Relaxed point defects in CdSc2O4 (Pnma)

Each is one defect in a periodic cell, named by the atoms that it adds and removes. Nearby atoms may have rearranged, and its site needn't be the most stable one. Unless it was free, the lattice is the bulk crystal's, which may come from another functional.

Sc in place of one Cd atom (Cd31O128Sc65, charge +1), loosely relaxed in r2SCAN:
224
Lattice="-9.46 0 11.0395 -9.46 0 -11.0395 -9.46 -12.518 0" pbc="T T T"
O -14.962 -7.039 -10.221
Sc -10.233 -0.774 -9.856
Sc -13.552 -5.473 -9.765
Cd -16.6 -8.568 -9.383
O -12.244 -3.911 -9.139
O -18.948 -11.737 -8.742
O -9.703 -2.347 -8.668
O -14.475 -8.605 -7.915
O -14.446 -5.474 -7.906
O -16.977 -10.219 -7.535
O -7.517 -0.737 -7.535
O -16.983 -7.049 -7.425
Cd -11.869 -5.477 -7.178
Cd -11.873 -2.35 -7.176
Cd -21.38 -11.736 -7.15
Sc -18.294 -11.736 -6.78
Sc -18.279 -8.614 -6.815
Sc -8.821 -2.341 -6.815
Sc -15.004 -10.173 -6.721
Sc -14.985 -7.036 -6.705
Sc -14.982 -3.91 -6.704
O -19.687 -10.197 -6.367
O -10.229 -0.757 -6.367
O -10.22 -3.897 -6.347
O -13.045 -10.188 -5.841
O -13.032 -7.048 -5.803
O -13.025 -3.916 -5.792
O -13.029 -0.786 -5.785
O -15.364 -11.736 -5.273
O -15.367 -8.614 -5.265
O -15.35 -5.477 -5.248
O -15.349 -2.35 -5.244
O -18.144 -11.737 -4.696
O -18.155 -8.62 -4.716
O -18.153 -5.48 -4.703
O -8.693 -5.473 -4.703
O -8.696 -2.334 -4.717
Sc -13.397 -11.736 -4.36
Sc -13.4 -8.609 -4.353
Sc -22.86 -11.736 -4.327
Sc -13.394 -5.478 -4.338
Sc -13.395 -2.348 -4.336
Sc -19.556 -10.172 -4.239
Sc -19.558 -7.044 -4.243
Sc -10.096 -7.041 -4.243
Sc -10.098 -3.909 -4.243
Sc -10.098 -0.782 -4.239
Cd -16.505 -10.172 -3.851
Cd -16.512 -7.046 -3.865
Cd -16.509 -3.917 -3.867
Cd -7.052 -3.908 -3.865
Cd -7.046 -0.782 -3.851
O -20.861 -11.736 -3.618
O -20.858 -8.608 -3.616
O -11.405 -8.611 -3.627
O -11.399 -5.479 -3.617
O -11.399 -2.345 -3.616
O -13.943 -10.175 -3.159
O -4.484 -0.778 -3.16
O -23.391 -10.169 -3.129
O -13.938 -7.052 -3.149
O -13.924 -3.912 -3.131
O -13.932 -0.785 -3.129
O -18.662 -10.173 -2.384
O -9.199 -7.053 -2.377
O -18.656 -7.044 -2.387
O -18.66 -3.9 -2.376
O -9.197 -3.909 -2.387
O -9.204 -0.781 -2.384
O -25.598 -11.736 -1.929
O -16.127 -11.735 -1.897
O -16.127 -8.608 -1.901
O -16.13 -5.475 -1.906
O -6.67 -5.477 -1.906
O -16.133 -2.344 -1.899
O -6.668 -2.345 -1.901
Cd -21.249 -10.172 -1.66
Cd -11.773 -10.173 -1.663
Cd -21.243 -7.042 -1.661
Cd -11.774 -7.046 -1.662
Cd -11.783 -3.911 -1.66
Cd -11.79 -0.782 -1.659
Cd -2.313 -0.781 -1.663
Sc -24.304 -10.178 -1.277
Sc -14.816 -10.171 -1.286
Sc -14.823 -7.041 -1.285
Sc -14.83 -3.91 -1.28
Sc -5.363 -3.912 -1.285
Sc -14.845 -0.776 -1.277
Sc -5.357 -0.783 -1.286
Sc -18.126 -11.737 -1.179
Sc -18.125 -8.609 -1.182
Sc -8.654 -8.598 -1.18
Sc -18.124 -5.48 -1.186
Sc -8.664 -5.473 -1.186
Sc -18.113 -2.356 -1.178
Sc -8.666 -2.344 -1.181
O -22.895 -11.736 -0.806
O -13.41 -11.736 -0.825
O -22.908 -8.633 -0.795
O -13.4 -8.606 -0.825
O -13.42 -5.473 -0.823
O -13.449 -2.321 -0.795
O -3.941 -2.347 -0.825
O -20.09 -11.735 -0.273
O -10.615 -11.736 -0.272
O -20.09 -8.607 -0.279
O -10.589 -8.632 -0.262
O -20.081 -5.471 -0.279
O -10.621 -5.483 -0.279
O -20.05 -2.323 -0.262
O -10.632 -2.346 -0.279
O -8.229 -10.26 0.326
O -17.765 -10.172 0.281
O -17.762 -7.042 0.274
O -8.293 -7.044 0.274
O -17.754 -3.909 0.274
O -8.304 -3.911 0.274
O -8.307 -0.781 0.282
O -17.689 -0.694 0.327
O -24.511 -10.246 0.84
O -14.942 -10.173 0.816
O -14.95 -7.052 0.814
O -14.963 -3.915 0.819
O -5.491 -3.902 0.814
O -5.484 -0.78 0.816
O -15.052 -0.708 0.841
Sc -19.723 -10.171 1.181
Sc -10.23 -10.181 1.184
Sc -19.719 -7.044 1.179
Sc -10.252 -7.042 1.18
Sc -19.714 -3.913 1.181
Sc -10.261 -3.909 1.179
Sc -10.266 -0.781 1.181
Sc -23.023 -11.736 1.278
Sc -13.541 -11.736 1.279
Sc -23.028 -8.606 1.289
Sc -13.541 -8.61 1.279
Sc -13.552 -5.481 1.276
Sc -13.57 -2.347 1.289
Sc -4.084 -2.344 1.279
Sc -26.096 -11.737 1.67
Cd -16.594 -11.736 1.653
Cd -16.592 -8.613 1.652
Cd -16.597 -5.498 1.657
Cd -7.137 -5.456 1.657
Cd -16.602 -2.387 1.658
Cd -7.134 -2.34 1.653
O -21.736 -10.182 1.921
O -12.216 -10.189 1.924
O -21.721 -7.056 1.893
O -12.243 -7.043 1.9
O -12.262 -3.898 1.893
O -12.277 -0.773 1.921
O -2.757 -0.766 1.923
O -19.193 -11.736 2.39
O -19.192 -8.608 2.384
O -9.702 -8.608 2.372
O -19.183 -5.479 2.381
O -9.723 -5.475 2.38
O -9.735 -2.345 2.385
O -24.13 -11.736 3.034
O -14.44 -11.736 3.139
O -14.431 -8.609 3.138
O -14.446 -5.479 3.134
O -14.477 -2.348 3.125
O -4.974 -2.344 3.138
O -16.976 -10.169 3.608
O -16.975 -7.041 3.608
O -16.984 -3.906 3.615
O -7.516 -3.913 3.607
O -7.517 -0.785 3.608
Cd -21.277 -11.736 3.866
Cd -21.324 -8.604 3.859
Cd -11.871 -8.604 3.864
Cd -11.869 -5.477 3.862
Cd -11.866 -2.349 3.858
Sc -18.268 -11.736 4.243
Sc -18.279 -8.603 4.237
Sc -18.283 -5.479 4.237
Sc -8.823 -5.475 4.236
Sc -8.822 -2.352 4.237
Sc -14.983 -10.169 4.339
Sc -14.979 -7.045 4.336
Sc -14.987 -3.918 4.335
Sc -15.004 -0.779 4.318
Sc -5.527 -0.784 4.339
O -19.679 -10.169 4.707
O -10.218 -7.057 4.692
O -19.689 -7.038 4.701
O -10.23 -3.916 4.701
O -10.221 -0.784 4.707
O -13.024 -7.036 5.248
O -13.033 -3.904 5.236
O -13.045 -0.765 5.199
O -13.027 -10.168 5.255
O -15.348 -11.736 5.79
O -15.347 -8.604 5.795
O -15.35 -5.477 5.792
O -15.368 -2.339 5.774
O -18.145 -11.736 6.346
O -18.146 -8.604 6.339
O -8.688 -2.35 6.338
Sc -13.393 -8.606 6.704
Sc -13.394 -5.473 6.702
Sc -13.4 -2.343 6.685
Sc -19.548 -10.169 6.8
Sc -10.096 -3.911 6.797
Sc -10.09 -0.785 6.8
Cd -16.504 -10.168 7.171
Cd -16.509 -7.037 7.172
Cd -7.045 -0.785 7.171
O -20.862 -11.735 7.412
O -11.398 -5.473 7.422
O -11.406 -2.342 7.413
O -13.922 -7.041 7.909
O -13.938 -3.901 7.89
O -18.666 -10.161 8.672
O -9.207 -0.793 8.672
O -16.132 -8.609 9.141
Cd -11.774 -3.908 9.378
Sc -18.129 -11.737 9.838
Sc -14.829 -7.042 9.76
O -13.419 -5.48 10.216

One Cd vacancy (Cd31O128Sc64, charge -2), relaxed in r2SCAN:
223
Lattice="-9.46 0 11.0395 -9.46 0 -11.0395 -9.46 -12.518 0" pbc="T T T"
O -14.941 -7.045 -10.221
Sc -10.249 -0.774 -9.859
Sc -13.554 -5.48 -9.757
Cd -16.601 -8.906 -9.355
O -12.25 -3.911 -9.129
O -19.32 -11.736 -8.605
O -9.729 -2.343 -8.647
O -14.418 -8.617 -7.884
O -14.444 -5.483 -7.893
O -16.979 -7.02 -7.392
O -16.973 -10.105 -7.307
O -7.515 -0.848 -7.307
Cd -21.289 -11.736 -7.175
Cd -11.872 -5.48 -7.18
Cd -11.865 -2.343 -7.184
Sc -18.217 -11.734 -6.886
Sc -18.286 -8.587 -6.782
Sc -8.828 -2.366 -6.783
Sc -14.984 -10.177 -6.682
Sc -14.988 -7.053 -6.7
Sc -14.992 -3.917 -6.7
O -19.685 -10.148 -6.329
O -10.243 -3.935 -6.329
O -10.226 -0.805 -6.329
O -13.015 -10.156 -5.752
O -13.025 -7.037 -5.786
O -13.036 -3.91 -5.798
O -13.032 -0.783 -5.802
O -15.339 -11.736 -5.212
O -15.335 -8.596 -5.217
O -15.353 -5.476 -5.239
O -15.353 -2.344 -5.241
O -18.144 -11.736 -4.732
O -18.148 -8.588 -4.684
O -18.15 -5.471 -4.695
O -8.69 -5.481 -4.696
O -8.689 -2.366 -4.685
Sc -22.846 -11.737 -4.348
Sc -13.377 -11.736 -4.327
Sc -19.544 -10.176 -4.255
Sc -13.388 -8.606 -4.324
Sc -13.4 -5.478 -4.34
Sc -13.392 -2.351 -4.342
Sc -10.084 -0.777 -4.256
Sc -19.558 -7.037 -4.234
Sc -10.101 -7.04 -4.24
Sc -10.098 -3.915 -4.234
Cd -16.514 -10.171 -3.868
Cd -16.508 -7.034 -3.855
Cd -16.511 -3.905 -3.854
Cd -7.048 -3.919 -3.855
Cd -7.055 -0.783 -3.868
O -20.851 -11.735 -3.627
O -20.857 -8.607 -3.623
O -11.392 -8.602 -3.601
O -11.406 -5.473 -3.616
O -11.398 -2.345 -3.624
O -23.373 -10.172 -3.144
O -13.916 -10.171 -3.118
O -13.926 -7.034 -3.125
O -13.942 -3.914 -3.145
O -13.914 -0.782 -3.145
O -4.456 -0.782 -3.118
O -18.644 -10.173 -2.388
O -18.668 -7.041 -2.375
O -9.21 -7.025 -2.392
O -18.67 -3.928 -2.392
O -9.209 -3.912 -2.374
O -9.185 -0.781 -2.388
O -25.566 -11.736 -1.909
O -16.122 -11.735 -1.903
O -16.129 -8.602 -1.902
O -16.131 -5.475 -1.901
O -6.672 -5.478 -1.901
O -6.67 -2.351 -1.901
O -16.125 -2.348 -1.914
Cd -21.236 -10.174 -1.663
Cd -21.235 -7.037 -1.659
Cd -11.785 -7.037 -1.654
Cd -11.775 -3.916 -1.659
Cd -11.776 -0.78 -1.663
Cd -11.769 -10.173 -1.646
Cd -2.311 -0.778 -1.646
Sc -24.266 -10.17 -1.277
Sc -14.826 -10.168 -1.273
Sc -14.83 -7.037 -1.269
Sc -14.826 -3.907 -1.272
Sc -5.371 -3.916 -1.269
Sc -14.806 -0.784 -1.277
Sc -5.368 -0.785 -1.273
Sc -18.114 -11.736 -1.179
Sc -18.122 -8.607 -1.178
Sc -8.675 -8.61 -1.19
Sc -18.126 -5.47 -1.174
Sc -8.666 -5.482 -1.173
Sc -18.137 -2.342 -1.19
Sc -8.664 -2.347 -1.177
O -22.875 -11.737 -0.818
O -13.422 -11.736 -0.806
O -22.848 -8.581 -0.844
O -13.436 -8.603 -0.812
O -13.418 -5.481 -0.817
O -13.389 -2.373 -0.844
O -3.978 -2.351 -0.811
O -20.065 -11.736 -0.296
O -10.62 -11.735 -0.268
O -20.073 -8.603 -0.276
O -10.651 -8.585 -0.284
O -20.081 -5.483 -0.272
O -10.621 -5.47 -0.271
O -20.113 -2.367 -0.285
O -10.615 -2.35 -0.275
O -8.369 -10.112 0.227
O -17.83 -0.84 0.227
O -17.756 -10.167 0.273
O -17.753 -7.034 0.278
O -8.308 -7.046 0.267
O -17.769 -3.906 0.266
O -8.295 -3.919 0.279
O -8.297 -0.786 0.273
O -14.971 -10.167 0.824
O -24.356 -10.113 0.788
O -14.966 -7.026 0.826
O -14.942 -3.91 0.818
O -5.508 -3.928 0.826
O -14.898 -0.842 0.788
O -5.513 -0.785 0.824
Sc -19.734 -10.171 1.174
Sc -10.245 -10.179 1.181
Sc -19.704 -7.036 1.186
Sc -10.245 -7.05 1.18
Sc -19.706 -3.902 1.179
Sc -10.247 -3.917 1.187
Sc -10.274 -0.78 1.175
Sc -23.169 -11.737 1.311
Sc -13.557 -11.735 1.291
Sc -22.997 -8.603 1.267
Sc -13.559 -8.602 1.282
Sc -13.554 -5.476 1.282
Sc -13.539 -2.353 1.267
Sc -4.102 -2.352 1.282
Cd -16.609 -11.735 1.661
Cd -16.605 -8.577 1.663
Cd -7.141 -5.58 1.662
Cd -16.601 -5.371 1.661
Cd -7.147 -2.375 1.664
Cd -16.603 -2.047 1.685
O -21.708 -10.169 1.888
O -12.272 -10.156 1.89
O -21.693 -7.025 1.915
O -12.249 -7.043 1.911
O -12.234 -3.929 1.916
O -12.249 -0.786 1.889
O -2.813 -0.798 1.889
O -19.174 -11.735 2.367
O -19.173 -8.61 2.377
O -9.727 -8.609 2.393
O -19.169 -5.471 2.384
O -9.71 -5.481 2.385
O -9.715 -2.343 2.378
O -14.46 -11.736 3.143
O -14.459 -8.603 3.141
O -14.444 -5.471 3.146
O -5.002 -2.35 3.141
O -14.42 -2.337 3.155
O -23.765 -11.736 3.251
O -16.986 -10.174 3.624
O -16.982 -7.05 3.627
O -16.979 -3.933 3.647
O -7.524 -3.904 3.627
O -7.528 -0.779 3.623
Cd -21.369 -11.736 3.828
Cd -21.345 -8.618 3.86
Cd -11.863 -8.61 3.856
Cd -11.872 -5.473 3.861
Cd -11.886 -2.335 3.86
Sc -18.307 -11.735 4.235
Sc -18.292 -8.611 4.241
Sc -18.282 -5.488 4.246
Sc -8.822 -5.465 4.247
Sc -8.834 -2.342 4.242
Sc -14.991 -10.17 4.343
Sc -14.99 -7.037 4.34
Sc -14.988 -3.901 4.34
Sc -5.534 -0.783 4.342
Sc -14.986 -0.777 4.357
O -19.698 -10.172 4.7
O -19.695 -7.05 4.7
O -10.242 -7.017 4.711
O -10.236 -3.902 4.701
O -10.238 -0.78 4.7
O -13.03 -10.171 5.238
O -13.034 -7.043 5.243
O -13.026 -3.916 5.254
O -13.016 -0.798 5.288
O -15.349 -11.736 5.802
O -15.352 -8.609 5.799
O -15.353 -5.478 5.801
O -15.336 -2.358 5.823
O -18.151 -11.736 6.326
O -18.153 -8.605 6.34
O -8.695 -2.348 6.34
Sc -13.392 -8.603 6.7
Sc -13.4 -5.475 6.7
Sc -13.389 -2.347 6.716
Sc -19.55 -10.174 6.812
Sc -10.102 -3.911 6.8
Sc -10.091 -0.778 6.812
Cd -16.516 -10.177 7.197
Cd -16.511 -7.048 7.186
Cd -7.056 -0.776 7.197
O -20.852 -11.735 7.441
O -11.406 -5.478 7.424
O -11.393 -2.349 7.44
O -13.941 -7.039 7.895
O -13.927 -3.919 7.915
O -18.643 -10.192 8.651
O -9.184 -0.76 8.651
O -16.125 -8.605 9.126
Cd -11.786 -3.915 9.385
Sc -14.826 -7.046 9.768
Sc -18.061 -11.735 9.951
O -13.418 -5.473 10.223

One interstitial Mg atom (Cd16MgO64Sc32, charge +2), loosely relaxed in r2SCAN:
113
Lattice="-9.46 -6.259 0 9.46 -6.259 0 0 -6.259 11.0395" pbc="T T T"
Mg 2.78 -2.35 0.091
O 1.212 -10.19 0.364
O -8.208 -7.192 0.363
O 1.211 -7.02 0.364
O 1.251 -3.761 0.361
O -5.451 -7.123 0.623
O 4.01 -3.831 0.623
O 4.03 -10.184 0.724
O 4.028 -7.028 0.723
Sc -4.023 -8.606 1.244
Sc 5.397 -8.606 1.193
Sc 8.656 -7.039 1.243
Sc -4.08 -5.483 1.223
Sc 5.378 -5.47 1.223
Sc -0.803 -3.912 1.244
Sc -0.746 -10.179 1.284
Sc -0.746 -7.032 1.284
Cd 2.371 -11.736 1.667
Cd 2.39 -8.603 1.685
Cd 2.369 -5.469 1.669
O -2.794 -10.18 1.926
O -2.794 -7.032 1.926
O 6.659 -7.025 1.898
O -2.802 -3.928 1.898
Cd -7.469 -8.597 2.31
O -0.254 -11.778 2.483
O -0.29 -8.605 2.503
O -0.255 -5.433 2.483
O -0.335 -2.345 2.533
O -5.193 -8.605 2.981
O 4.4 -8.605 3.007
O -5.153 -5.52 2.98
O 4.308 -5.432 2.981
O 1.921 -10.177 3.629
O 1.921 -7.033 3.629
Cd -2.334 -11.733 3.844
Cd 7.04 -8.604 3.797
Cd -2.333 -5.476 3.844
O 1.883 -13.316 3.877
Cd -2.315 -8.605 3.88
O 1.883 -3.894 3.867
Sc 0.665 -11.726 4.342
Sc -5.509 -10.165 4.31
Sc 3.932 -10.176 4.251
Sc 0.701 -8.605 4.312
Sc -5.508 -7.045 4.311
Sc 3.932 -7.034 4.251
Sc 0.666 -5.484 4.342
Sc -8.965 -8.605 4.53
O -0.725 -10.164 4.779
O -0.724 -7.046 4.779
O -0.778 -13.28 4.853
O -0.777 -3.931 4.853
O 5.893 -10.182 5.11
O 5.892 -7.028 5.111
O -3.554 -10.159 5.157
O -3.554 -7.052 5.158
O -5.864 -11.737 5.694
O 3.597 -11.731 5.694
O -5.848 -8.606 5.749
O 3.569 -8.605 5.664
O 0.79 -14.864 6.541
O 0.812 -11.728 6.458
O 0.813 -8.605 6.462
O 0.812 -5.482 6.459
Sc -3.909 -11.725 6.6
Sc 5.551 -11.744 6.601
Sc 5.576 -8.605 6.563
Sc -3.924 -8.606 6.672
Sc -0.637 -10.175 6.833
Sc -0.636 -7.036 6.834
Sc -0.637 -13.278 6.927
Sc 8.823 -10.191 6.927
Cd 2.486 -13.286 7.123
Cd -6.974 -10.184 7.125
Cd 2.479 -10.171 7.107
Cd 2.479 -7.041 7.106
O -1.961 -14.864 7.429
O -1.968 -11.728 7.418
O 7.493 -11.742 7.419
O -1.945 -8.605 7.43
O -4.578 -13.316 7.688
O 4.883 -10.154 7.688
O 4.914 -13.279 7.8
O -4.546 -10.192 7.801
O 0.158 -16.442 8.826
O 0.156 -13.288 8.827
O 0.117 -10.233 8.76
O 0.119 -6.978 8.76
O -6.652 -11.751 9.136
O 2.807 -11.721 9.135
O 2.78 -14.865 9.151
O 2.788 -8.607 9.227
Cd -2.295 -10.198 9.381
Cd -2.295 -7.017 9.38
Cd -2.164 -16.42 9.487
Cd -2.165 -13.313 9.487
Sc -5.179 -13.226 9.566
Sc 4.281 -10.247 9.565
Sc 4.106 -13.319 9.7
Sc -5.355 -10.153 9.701
Sc 0.567 -8.606 9.767
Sc 0.834 -14.864 9.944
Sc -8.606 -11.737 9.93
Sc 0.853 -11.733 9.931
O -3.829 -14.866 10.093
O -3.865 -11.733 10.131
O 5.596 -11.74 10.131
O -3.925 -8.607 10.119
O -1.099 -14.865 10.917
O 8.368 -11.756 10.887
O -1.094 -11.714 10.888
O -1.197 -8.606 10.85
